Relaxed structures from a DFT study of a Ga vacancy near the interface of Al2O3 on GaN(0001)

They can include metastable forms and reference structures, such as a clean host or a free molecule. Learned potentials proposed many of the starting structures, and made any amorphous part.

A periodic cell (Al52Ga74H4N75O79, charge +3), relaxed in r2SCAN:
284
Lattice="11.4785 0 0 -0.4415 11.47 0 -0.3313 -0.3754 23.6772" pbc="T T T"
N 2.481 3.997 0.012
N 0.777 10.088 0.03
N 10.903 4.775 0.096
N 7.795 5.492 0.119
N 0.319 1.677 0.185
N 8.699 2.451 0.16
N 4.689 6.266 0.167
N 1.649 7.063 0.206
N 6.919 8.494 0.223
N 3.894 9.379 0.172
N 6.515 0.178 0.274
N 10.012 7.831 0.291
N 9.125 10.873 0.301
Ga 4.236 4.492 0.506
Ga 2.143 2.183 0.663
Ga 1.177 5.261 0.721
Ga 2.527 10.62 0.738
Ga 5.114 1.401 0.823
Ga 10.465 2.999 0.761
Ga 7.413 3.757 0.826
Ga 9.549 6.014 0.787
Ga 6.458 6.701 0.837
Ga 0.318 8.354 0.82
Ga 5.643 9.81 0.843
Ga 10.946 11.317 0.788
Ga 8.284 0.712 0.886
Ga 3.424 7.601 0.852
Ga 8.654 9.062 0.903
N 5.519 3.291 0.984
N 2.16 2.198 2.649
N 10.562 2.958 2.719
N 1.224 5.278 2.685
N 9.62 6.03 2.745
N 3.372 7.62 2.716
N 2.53 10.636 2.704
N 10.956 11.349 2.734
N 8.305 0.66 2.811
N 5.202 1.276 2.782
N 7.576 3.707 2.789
N 0.327 8.322 2.758
N 8.688 9.045 2.829
N 5.654 9.798 2.781
N 6.391 6.667 2.958
Ga 5.845 3.03 3.184
Ga 1.717 7.072 3.349
Ga 3.852 9.312 3.341
Ga 6.556 0.083 3.438
Ga 3.435 0.892 3.393
Ga 0.358 1.643 3.36
Ga 8.837 2.411 3.434
Ga 2.226 3.898 3.438
Ga 10.925 4.753 3.38
Ga 10.068 7.809 3.402
Ga 0.809 10.087 3.39
Ga 9.191 10.844 3.412
Ga 7.957 5.437 3.459
Ga 6.938 8.57 3.482
N 5.335 5.996 3.598
N 5.189 6.118 4.866
N 5.689 3.197 5.167
N 3.445 0.942 5.327
N 0.395 1.695 5.309
N 2.574 3.999 5.281
N 11 4.741 5.327
N 1.681 7.036 5.316
N 10.088 7.802 5.349
N 3.907 9.379 5.314
N 0.817 10.102 5.339
N 6.569 0.16 5.363
N 8.8 2.442 5.364
N 7.952 5.5 5.361
N 7.021 8.628 5.393
N 9.233 10.879 5.352
Ga 4.38 4.446 5.804
Ga 5.226 1.434 5.932
Ga 7.454 3.711 5.944
Ga -0.049 -0.084 6.008
Ga 8.338 0.661 6.006
Ga 2.133 2.183 6.007
Ga 10.559 2.958 6.008
Ga 1.252 5.281 6.015
Ga 9.701 6.021 6.011
Ga 6.711 6.841 5.966
Ga 3.262 7.767 6.01
Ga 0.341 8.34 5.999
Ga 8.806 9.113 6.014
Ga 5.665 9.874 6.017
Ga 2.554 10.655 5.996
N 4.357 4.542 7.742
N 8.33 0.664 7.938
N 5.207 1.464 7.871
N 2.132 2.216 7.934
N 10.559 2.956 7.948
N 7.444 3.736 7.878
N 9.653 6.023 7.936
N 6.574 6.819 7.866
N 3.457 7.58 7.874
N 0.381 8.317 7.94
N 8.805 9.094 7.945
N 5.66 9.887 7.937
N 2.562 10.631 7.928
N -0.039 -0.089 7.951
N 1.252 5.267 7.951
Ga 8.772 2.451 8.549
Ga 5.665 3.246 8.477
Ga 2.619 3.996 8.522
Ga 4.808 6.303 8.46
Ga 7.016 8.629 8.539
Ga 6.543 0.22 8.575
Ga 3.46 0.94 8.587
Ga 0.381 1.672 8.649
Ga 10.94 4.744 8.606
Ga 7.88 5.52 8.557
Ga 1.691 7.056 8.6
Ga 10.101 7.793 8.616
Ga 3.898 9.386 8.571
Ga 0.817 10.09 8.635
Ga 9.233 10.885 8.611
N 5.651 3.267 10.393
N 4.805 6.331 10.368
N 6.507 0.261 10.512
N 3.424 0.929 10.527
N 8.766 2.461 10.474
N 2.637 3.989 10.473
N 7.84 5.54 10.504
N 7.016 8.669 10.454
N 3.875 9.377 10.486
N 9.243 10.895 10.544
N 0.373 1.641 10.623
N 10.909 4.748 10.56
N 1.724 7.037 10.555
N 10.098 7.762 10.551
N 0.822 10.026 10.584
Ga 7.414 3.726 11.036
Ga 1.258 5.221 11.009
Ga 10.501 2.932 11.145
Ga 4.408 4.571 11.051
Ga 6.533 6.869 11.068
Ga 3.516 7.588 11.089
Ga 8.799 9.117 11.112
Ga 5.66 9.928 11.067
Ga 8.304 0.68 11.187
Ga 5.164 1.537 11.164
Ga 2.152 2.223 11.19
Ga 2.556 10.618 11.213
Ga 9.562 6.027 11.274
Ga 0.365 8.248 11.272
Ga -0.486 11.28 11.32
H 8.337 0.636 12.719
O 1.131 5.049 12.835
O 6.593 7.379 12.828
O 4.772 1.987 12.92
O 7.333 3.372 12.853
O 4.825 4.813 12.87
O 3.893 7.493 12.883
O 9.083 8.971 12.935
O 5.346 9.986 12.871
O 1.84 2.471 13.013
O 10.413 3.014 13.071
O 9.056 6.144 13.115
O -0.238 10.725 13.11
O 2.563 10.83 13.084
O 0.245 7.869 13.161
Al 5.619 3.341 13.707
Al 8.144 7.674 13.664
Al 0.525 3.607 13.776
Al 5.303 8.373 13.801
Al 8.746 2.905 13.863
Al 4.042 6.048 13.915
Al 0.86 6.4 13.938
Al 4.17 10.874 13.921
Al 10.577 9.213 14.085
Al 1.137 11.144 14.326
Al 2.861 2.411 14.48
O 8.65 1.345 14.747
O -0.272 5.25 14.825
O 2.444 6.209 14.763
O 6.964 8.629 14.843
O 4.098 3.671 14.926
Al 9.368 5.747 14.878
O 5.535 0.477 14.97
O 4.252 9.416 14.964
O 5.088 6.851 15.063
O 9.672 7.633 15.099
O 3.042 0.749 15.183
O 0.414 0.783 15.214
O 6.634 2.996 15.202
O 8.984 4.031 15.159
O 0.709 9.621 15.245
O 9.44 10.261 15.232
O 1.37 3.147 15.33
Al 10.137 0.52 15.381
Al 7.014 1.192 15.562
O 7.567 5.982 15.6
Al 7.949 9.653 15.931
Al 6.506 7.328 16.113
Al 7.467 4.259 16.213
Al 4.493 0.84 16.441
Al 2.428 6.53 16.496
O 7.234 11.104 16.545
Al 0.601 2.029 16.607
Al -0.136 5.128 16.63
Al 4.311 3.999 16.652
Al 4.075 9.179 16.653
O 10.298 1.536 16.827
O 0.734 6.606 16.846
O 2.606 8.238 16.878
Al 0.954 9.059 16.895
O 9.74 5.84 16.989
Al 9.613 7.628 16.995
O 7.964 8.282 17.076
O 6.116 1.454 17.18
O 3.769 2.388 17.16
O 5.893 4.63 17.228
O 5.333 8.079 17.348
O 3.176 5.207 17.419
O 0.097 3.638 17.522
O 10.739 8.918 17.462
O 3.956 10.779 17.451
O 8.444 3.852 17.759
Al 9.44 2.45 18.033
Al 7.088 0.352 18.05
O 1.5 1.408 18.119
O 1.533 9.865 18.49
Al 9.025 5.39 18.695
O 8.416 1.183 18.776
Al 3.087 2.256 18.756
Al 5.876 4.733 19.004
O 9.657 7.233 19.042
Al 5.058 7.715 19.056
Al 10.221 9.306 19.136
Al 1.484 -0.034 19.229
Al 2.901 5.33 19.336
Al 4.05 10.671 19.344
O 5.866 10.807 19.261
O -0.676 11.04 19.337
O 4.814 3.34 19.443
Al 0.247 3.483 19.376
O 2.117 3.644 19.432
O 4.631 6.039 19.406
O 1.625 6.637 19.447
O 3.725 8.826 19.443
O 8.638 10.141 19.413
O 10.497 2.213 19.473
O 10.632 4.952 19.513
O 3.376 0.663 19.609
Al 1.916 8.448 19.649
Al 9.801 0.51 19.698
O 7.46 5.216 19.7
Al -0.239 6.68 19.841
Al 7.062 9.706 19.907
O 6.473 8.102 19.963
O 0.084 8.519 20.1
Al 5.19 2.966 21.119
O 1.581 -0.25 21.152
O 0.478 3.594 21.308
O 3.01 5.163 21.272
O 3.966 10.641 21.314
O 9.238 0.646 21.436
O 6.584 2.07 21.524
O 2.019 8.657 21.469
O 3.534 2.354 21.615
O 8.861 3.84 21.601
O 5.718 4.688 21.614
Al 7.518 5.109 21.645
O 10.746 6.32 21.578
Al 3.195 0.484 21.668
Al 2.207 3.643 21.738
O 7.186 9.745 21.691
O 7.967 6.882 21.762
O 4.808 7.638 21.765
O 9.984 9.264 21.754
Al 0.456 9.598 21.757
Al 10.537 4.511 21.866
Al 6.597 8.05 21.918
Al 8.255 2.124 21.954
Al 4.437 5.91 21.952
Al 3.645 9.018 21.993
Al 9.585 7.525 22.14
Al 8.721 10.475 22.154
H -0.033 1.278 22.84
H 6.194 -0.206 22.929
H 1.315 6.735 22.864
N 3.098 0.529 23.656

A periodic cell (Al52Ga74H4N75O79, charge +1, net moment 2 μB), relaxed in r2SCAN:
284
Lattice="11.4785 0 0 -0.4415 11.47 0 -0.3313 -0.3754 23.6772" pbc="T T T"
N 5.572 3.221 0.033
N 2.472 3.985 0.04
N 0.769 10.082 0.038
N 8.707 2.45 0.128
N 10.907 4.783 0.119
N 7.795 5.508 0.123
N 6.515 0.156 0.246
N 0.298 1.674 0.184
N 4.683 6.224 0.247
N 1.649 7.059 0.225
N 6.908 8.489 0.239
N 3.882 9.361 0.188
N 10.007 7.829 0.308
N 9.118 10.867 0.302
Ga 5.13 1.457 0.676
Ga 2.123 2.171 0.669
Ga 7.337 3.732 0.695
Ga 4.245 4.419 0.658
Ga 2.521 10.617 0.744
Ga 10.45 3.006 0.764
Ga 1.188 5.254 0.758
Ga 9.539 6.008 0.812
Ga 0.316 8.35 0.836
Ga 5.63 9.814 0.848
Ga 10.937 11.319 0.797
Ga 8.274 0.718 0.86
Ga 6.448 6.699 0.888
Ga 3.426 7.582 0.896
Ga 8.642 9.061 0.915
N 2.096 2.212 2.646
N 5.171 1.469 2.669
N 10.493 2.982 2.718
N 7.391 3.739 2.693
N 1.231 5.277 2.706
N 3.332 7.677 2.745
N 2.515 10.677 2.701
N 10.929 11.374 2.739
N 8.276 0.695 2.787
N 9.596 6.023 2.765
N 0.3 8.341 2.768
N 8.656 9.063 2.839
N 5.626 9.88 2.78
N 6.36 6.711 3.024
Ga 3.417 0.954 3.342
Ga 2.483 3.97 3.33
Ga 3.832 9.364 3.349
Ga 6.502 0.193 3.385
Ga 0.333 1.691 3.353
Ga 8.737 2.472 3.383
Ga 5.683 3.202 3.351
Ga 10.944 4.757 3.381
Ga 7.878 5.466 3.425
Ga 1.69 7.078 3.362
Ga 10.039 7.816 3.408
Ga 0.79 10.113 3.387
Ga 9.161 10.871 3.404
Ga 6.886 8.602 3.486
N 5.275 6.008 3.67
N 4.995 6.29 5.062
N 6.543 0.205 5.326
N 3.446 0.954 5.295
N 0.381 1.711 5.307
N 8.771 2.477 5.331
N 5.68 3.233 5.276
N 2.602 4.014 5.262
N 10.992 4.753 5.329
N 1.704 7.047 5.318
N 3.904 9.396 5.308
N 0.808 10.117 5.334
N 9.214 10.9 5.348
N 7.927 5.511 5.351
N 10.094 7.818 5.355
N 7.011 8.635 5.402
Ga 3.488 7.594 5.816
Ga 4.377 4.526 5.86
Ga -0.055 -0.071 5.99
Ga 8.317 0.69 5.976
Ga 5.202 1.453 5.952
Ga 2.138 2.216 5.962
Ga 10.543 2.973 5.982
Ga 7.453 3.742 5.973
Ga 1.268 5.282 5.969
Ga 9.682 6.032 5.988
Ga 6.665 6.834 5.974
Ga 0.386 8.333 5.981
Ga 8.799 9.12 6
Ga 5.655 9.901 5.984
Ga 2.563 10.641 5.967
N 4.357 4.544 7.801
N 3.49 7.566 7.798
N -0.041 -0.083 7.943
N 8.324 0.678 7.922
N 5.203 1.468 7.889
N 2.132 2.219 7.915
N 10.55 2.962 7.936
N 7.446 3.746 7.907
N 1.257 5.265 7.931
N 9.652 6.029 7.927
N 6.587 6.825 7.892
N 0.39 8.32 7.931
N 8.809 9.104 7.941
N 5.665 9.901 7.918
N 2.562 10.637 7.911
Ga 5.661 3.252 8.492
Ga 2.615 3.997 8.517
Ga 4.81 6.318 8.471
Ga 1.733 7.063 8.534
Ga 7.017 8.639 8.523
Ga 3.893 9.361 8.51
Ga 6.54 0.222 8.566
Ga 3.451 0.938 8.575
Ga 0.382 1.68 8.623
Ga 8.772 2.458 8.55
Ga 10.947 4.754 8.581
Ga 7.887 5.533 8.566
Ga 10.111 7.798 8.594
Ga 0.821 10.093 8.611
Ga 9.231 10.895 8.592
N 5.653 3.266 10.415
N 4.811 6.331 10.388
N 7.018 8.677 10.449
N 6.511 0.265 10.508
N 3.424 0.93 10.524
N 8.768 2.462 10.481
N 2.635 3.987 10.476
N 10.909 4.75 10.549
N 7.844 5.541 10.519
N 1.734 7.037 10.524
N 10.1 7.761 10.541
N 3.877 9.377 10.452
N 9.246 10.899 10.534
N 0.373 1.644 10.613
N 0.825 10.027 10.573
Ga 7.416 3.726 11.047
Ga 1.259 5.227 10.99
Ga 10.505 2.936 11.142
Ga 4.405 4.571 11.058
Ga 6.54 6.879 11.066
Ga 3.518 7.595 11.073
Ga 8.804 9.12 11.097
Ga 5.653 9.932 11.051
Ga 8.306 0.68 11.185
Ga 5.164 1.533 11.163
Ga 2.15 2.222 11.181
Ga 0.373 8.241 11.242
Ga 2.563 10.614 11.198
Ga 9.568 6.028 11.275
Ga -0.48 11.281 11.306
H 8.339 0.63 12.718
O 1.122 5.039 12.822
O 6.603 7.387 12.83
O 4.782 1.952 12.936
O 7.329 3.362 12.867
O 4.8 4.789 12.899
O 3.905 7.515 12.873
O 9.094 8.97 12.925
O 5.345 10.006 12.863
O 1.852 2.46 13.011
O 10.417 3.008 13.078
O 9.057 6.134 13.128
O 0.245 7.855 13.145
O -0.23 10.722 13.104
O 2.569 10.825 13.081
Al 5.617 3.314 13.734
Al 8.161 7.676 13.662
Al 0.537 3.596 13.777
Al 5.315 8.396 13.796
Al 8.745 2.901 13.88
Al 4.053 6.074 13.9
Al 0.859 6.388 13.928
Al 4.175 10.903 13.931
Al 10.587 9.21 14.073
Al 1.149 11.119 14.328
Al 2.874 2.384 14.478
O 2.454 6.195 14.741
O 8.668 1.335 14.758
O -0.261 5.243 14.831
O 6.976 8.628 14.844
Al 9.362 5.736 14.905
O 5.551 0.478 14.999
O 4.127 3.599 14.972
O 4.272 9.431 14.965
O 5.091 6.864 15.06
O 9.645 7.626 15.1
O 3.071 0.73 15.193
O 0.449 0.762 15.227
O 6.657 2.978 15.217
O 8.976 4.028 15.172
O 0.71 9.585 15.231
O 9.453 10.262 15.224
O 1.392 3.13 15.325
Al 10.168 0.519 15.385
Al 7.035 1.18 15.587
O 7.543 5.956 15.662
Al 7.967 9.65 15.931
Al 6.507 7.331 16.123
Al 7.455 4.233 16.263
Al 4.508 0.843 16.485
Al 2.457 6.519 16.478
Al 0.648 2.025 16.636
Al -0.113 5.143 16.638
O 7.249 11.092 16.557
Al 4.312 3.963 16.7
Al 4.094 9.178 16.654
O 10.333 1.543 16.82
O 0.75 6.647 16.81
O 2.637 8.224 16.846
Al 0.954 8.98 16.877
O 9.754 5.831 16.973
Al 9.596 7.613 17.015
O 7.959 8.287 17.082
O 6.146 1.444 17.205
O 3.797 2.366 17.259
O 5.893 4.533 17.329
O 3.174 5.198 17.405
O 5.339 8.067 17.355
O 10.731 8.903 17.442
O 0.125 3.647 17.513
O 3.985 10.764 17.466
O 8.477 3.833 17.767
Al 9.474 2.437 18.035
Al 7.11 0.335 18.074
O 1.515 1.42 18.148
O 1.526 9.821 18.463
Al 9.034 5.367 18.701
O 8.461 1.154 18.76
Al 3.231 2.29 18.927
O 9.655 7.214 19.019
Al 5.86 4.64 19.14
Al 5.054 7.674 19.059
Al 10.242 9.309 19.117
Al 1.511 -0.047 19.192
O 5.889 10.777 19.272
O -0.66 11.033 19.286
Al 0.28 3.48 19.375
O 2.126 3.668 19.427
Al 2.902 5.326 19.373
O 4.621 6.004 19.394
O 1.624 6.63 19.445
O 3.725 8.798 19.442
O 8.655 10.112 19.42
Al 4.073 10.638 19.368
O 10.519 2.213 19.477
O 10.66 4.955 19.48
O 3.377 0.59 19.605
O 4.79 3.271 19.643
Al 9.835 0.5 19.697
O 7.487 5.197 19.708
Al 1.914 8.438 19.653
Al -0.244 6.67 19.842
Al 7.081 9.667 19.912
O 6.457 8.077 19.978
O 0.076 8.504 20.091
O 1.555 -0.295 21.129
O 0.48 3.606 21.314
O 3.015 5.152 21.317
O 3.957 10.606 21.33
O 9.286 0.627 21.429
O 6.68 2.064 21.375
Al 5.195 2.939 21.474
O 2.009 8.632 21.474
O 3.401 2.282 21.557
O 8.895 3.857 21.607
O 5.755 4.756 21.582
Al 7.544 5.127 21.647
O 10.742 6.317 21.576
Al 3.147 0.443 21.664
O 7.2 9.723 21.692
Al 2.197 3.632 21.792
O 7.98 6.898 21.76
O 4.796 7.608 21.796
O 9.996 9.255 21.763
Al 0.448 9.579 21.77
Al 8.3 2.123 21.919
Al 10.556 4.516 21.906
Al 6.587 8.034 21.941
Al 4.435 5.88 22.042
Al 3.632 8.988 22.019
Al 9.59 7.523 22.161
Al 8.731 10.463 22.157
H -0.061 1.277 22.839
H 6.213 -0.252 22.902
H 1.328 6.729 22.883
N 3.069 0.504 23.641

A periodic cell (Al52Ga74H4N75O79, charge +1), relaxed in r2SCAN:
284
Lattice="11.4785 0 0 -0.4415 11.47 0 -0.3313 -0.3754 23.6772" pbc="T T T"
N 7.863 5.492 0.031
N 0.795 10.085 0.035
N 8.739 2.456 0.104
N 2.514 4.002 0.055
N 10.949 4.784 0.115
N 6.963 8.557 0.141
N 6.541 0.172 0.228
N 0.333 1.684 0.184
N 4.749 6.259 0.171
N 1.681 7.057 0.234
N 3.909 9.368 0.175
N 10.042 7.83 0.292
N 9.154 10.888 0.28
Ga 5.16 1.481 0.66
Ga 2.155 2.192 0.684
Ga 7.356 3.734 0.659
Ga 4.305 4.455 0.691
Ga 6.555 6.747 0.726
Ga 2.545 10.626 0.731
Ga 8.303 0.732 0.842
Ga 10.474 3.007 0.757
Ga 1.22 5.239 0.781
Ga 9.575 6.001 0.793
Ga 3.483 7.571 0.774
Ga 0.342 8.354 0.822
Ga 5.67 9.829 0.813
Ga 10.966 11.334 0.788
Ga 8.684 9.085 0.876
N 4.245 4.253 2.622
N 5.188 1.439 2.66
N 2.102 2.195 2.664
N 10.504 2.97 2.714
N 7.405 3.724 2.671
N 1.218 5.261 2.733
N 6.747 6.856 2.66
N 3.271 7.724 2.685
N 2.538 10.633 2.704
N 10.956 11.371 2.734
N 8.292 0.693 2.773
N 9.618 6.013 2.75
N 0.348 8.332 2.764
N 8.728 9.099 2.804
N 5.651 9.868 2.757
Ga 3.432 0.948 3.342
Ga 6.519 0.194 3.371
Ga 0.345 1.691 3.359
Ga 8.737 2.478 3.372
Ga 5.682 3.196 3.351
Ga 2.498 3.969 3.377
Ga 10.937 4.739 3.389
Ga 7.864 5.462 3.383
Ga 1.63 7.021 3.416
Ga 10.05 7.802 3.392
Ga 6.958 8.619 3.429
Ga 3.888 9.408 3.394
Ga 0.795 10.113 3.402
Ga 9.186 10.892 3.399
N 6.522 0.182 5.318
N 3.425 0.942 5.3
N 0.346 1.692 5.315
N 8.742 2.471 5.327
N 5.652 3.22 5.295
N 2.531 3.982 5.319
N 10.946 4.747 5.34
N 7.857 5.511 5.319
N 1.654 7.04 5.348
N 10.06 7.807 5.339
N 3.87 9.371 5.329
N 0.785 10.106 5.344
N 9.187 10.885 5.345
N 6.97 8.6 5.355
N 4.761 6.296 5.545
Ga 4.305 4.455 5.926
Ga 11.392 -0.083 5.999
Ga 8.293 0.683 5.971
Ga 5.188 1.439 5.958
Ga 2.098 2.194 5.983
Ga 10.51 2.96 5.988
Ga 7.413 3.733 5.971
Ga 1.221 5.258 6.008
Ga 9.623 6.023 5.977
Ga 6.581 6.811 5.964
Ga 3.395 7.607 5.963
Ga 0.335 8.328 5.997
Ga 8.756 9.101 5.986
Ga 5.637 9.877 5.981
Ga 2.538 10.641 5.984
N 8.295 0.67 7.919
N 5.176 1.451 7.897
N 2.097 2.201 7.936
N 10.521 2.951 7.944
N 7.418 3.739 7.91
N 4.314 4.508 7.871
N 9.611 6.021 7.92
N 6.551 6.818 7.904
N 3.421 7.582 7.908
N 0.346 8.314 7.944
N 8.768 9.093 7.928
N 5.633 9.885 7.916
N 2.533 10.632 7.926
N -0.073 -0.095 7.95
N 1.218 5.261 7.966
Ga 5.64 3.231 8.515
Ga 4.77 6.303 8.491
Ga 6.983 8.625 8.53
Ga 6.515 0.208 8.569
Ga 3.423 0.934 8.593
Ga 0.349 1.668 8.639
Ga 8.742 2.449 8.554
Ga 2.568 3.977 8.554
Ga 10.904 4.746 8.592
Ga 7.85 5.525 8.572
Ga 1.671 7.057 8.59
Ga 10.066 7.789 8.597
Ga 3.864 9.373 8.554
Ga 0.79 10.085 8.623
Ga 9.197 10.883 8.589
N 5.632 3.256 10.434
N 4.782 6.324 10.409
N 6.488 0.254 10.511
N 3.4 0.928 10.542
N 8.742 2.453 10.486
N 2.603 3.978 10.507
N 7.817 5.535 10.526
N 10.071 7.755 10.545
N 6.991 8.669 10.454
N 3.854 9.378 10.486
N 9.219 10.889 10.531
N 0.347 1.637 10.629
N 10.877 4.745 10.56
N 1.698 7.032 10.564
N 0.802 10.021 10.582
Ga 1.226 5.218 11.012
Ga 7.394 3.72 11.058
Ga 4.379 4.561 11.074
Ga 6.512 6.87 11.078
Ga 3.491 7.589 11.094
Ga 8.776 9.113 11.102
Ga 5.635 9.926 11.069
Ga 8.281 0.67 11.189
Ga 5.145 1.524 11.179
Ga 2.125 2.214 11.211
Ga 10.477 2.929 11.152
Ga 2.538 10.614 11.215
Ga 9.538 6.023 11.284
Ga 0.34 8.241 11.263
Ga -0.509 11.274 11.307
H 8.313 0.611 12.721
O 1.107 5.036 12.84
O 6.586 7.388 12.838
O 4.782 1.951 12.947
O 7.318 3.371 12.877
O 4.78 4.788 12.91
O 3.883 7.508 12.891
O 9.077 8.968 12.927
O 5.338 9.999 12.88
O 1.834 2.459 13.044
O 10.397 3.008 13.084
O 9.035 6.135 13.135
O -0.246 10.715 13.099
O 2.559 10.84 13.094
O 0.227 7.86 13.165
Al 5.605 3.319 13.745
Al 8.144 7.677 13.669
Al 0.511 3.597 13.795
Al 5.297 8.384 13.81
Al 8.73 2.906 13.889
Al 4.029 6.067 13.922
Al 0.842 6.386 13.942
Al 4.168 10.896 13.94
Al 10.572 9.209 14.077
Al 1.135 11.146 14.312
Al 2.848 2.408 14.521
O 8.654 1.336 14.754
O -0.287 5.239 14.828
O 2.43 6.203 14.764
Al 9.343 5.739 14.914
O 6.966 8.626 14.856
O 5.535 0.475 15.008
O 4.116 3.617 14.988
O 4.25 9.423 14.972
O 5.083 6.86 15.065
O 9.649 7.628 15.103
O 0.42 0.789 15.182
O 3.045 0.752 15.218
O 6.648 2.984 15.227
O 8.978 4.021 15.186
O 0.714 9.629 15.233
O 9.443 10.251 15.223
Al 10.146 0.508 15.373
O 1.363 3.153 15.36
Al 7.022 1.18 15.589
O 7.533 5.949 15.651
Al 7.959 9.647 15.945
Al 6.502 7.323 16.128
Al 7.46 4.228 16.285
Al 4.498 0.847 16.494
Al 2.423 6.501 16.51
Al 0.627 1.987 16.636
Al -0.154 5.076 16.632
O 7.25 11.1 16.56
Al 4.339 3.973 16.718
Al 4.072 9.166 16.661
O 10.326 1.456 16.844
O 0.745 6.516 16.896
O 2.592 8.223 16.855
Al 0.977 9.099 16.889
O 9.732 5.83 16.965
Al 9.62 7.616 17.018
O 7.969 8.278 17.087
O 6.141 1.449 17.206
O 3.808 2.378 17.269
O 5.916 4.538 17.36
O 3.224 5.22 17.421
O 5.328 8.061 17.352
O 10.767 8.906 17.436
O 0.004 3.57 17.512
O 3.975 10.76 17.459
O 8.495 3.826 17.774
Al 9.542 2.46 18.029
Al 7.136 0.374 18.077
O 1.514 1.41 18.128
O 1.556 9.86 18.476
Al 9.056 5.367 18.694
O 8.483 1.189 18.763
Al 3.276 2.318 18.949
O 9.693 7.229 19.009
Al 5.068 7.682 19.062
Al 10.267 9.308 19.114
Al 1.528 -0.018 19.207
Al 5.886 4.64 19.181
O 5.901 10.799 19.251
O -0.633 11.027 19.306
Al 0.3 3.472 19.381
O 2.13 3.681 19.368
Al 2.921 5.326 19.368
O 4.644 6.016 19.434
O 3.746 8.816 19.439
O 8.68 10.127 19.362
Al 4.087 10.659 19.355
O 10.552 2.202 19.499
O 10.695 4.962 19.463
O 1.667 6.646 19.459
O 3.39 0.608 19.602
Al 1.939 8.45 19.648
Al 9.858 0.504 19.676
O 4.801 3.275 19.661
O 7.524 5.213 19.702
Al -0.201 6.672 19.817
O 6.494 8.098 19.94
Al 7.108 9.693 19.861
O 0.11 8.51 20.082
O 1.576 -0.278 21.14
O 6.729 2.079 21.335
O 0.522 3.613 21.308
O 3.033 5.143 21.306
O 3.98 10.63 21.325
O 9.324 0.632 21.413
Al 5.235 2.933 21.525
O 5.801 4.766 21.539
O 2.037 8.65 21.472
O 3.406 2.287 21.553
O 8.953 3.856 21.576
Al 7.598 5.129 21.63
O 10.786 6.322 21.563
O 7.236 9.763 21.635
Al 3.164 0.46 21.666
O 8.018 6.918 21.726
O 10.023 9.262 21.746
Al 2.224 3.638 21.835
O 4.83 7.64 21.752
Al 0.472 9.591 21.758
Al 8.345 2.13 21.887
Al 10.6 4.52 21.9
Al 6.632 8.072 21.874
Al 4.476 5.896 21.957
Al 3.665 9.009 21.991
Al 9.626 7.526 22.139
Al 8.762 10.479 22.135
H -0.021 1.288 22.839
H 6.246 -0.231 22.884
H 1.332 6.703 22.89
N 3.092 0.511 23.649
N 5.267 2.856 23.634
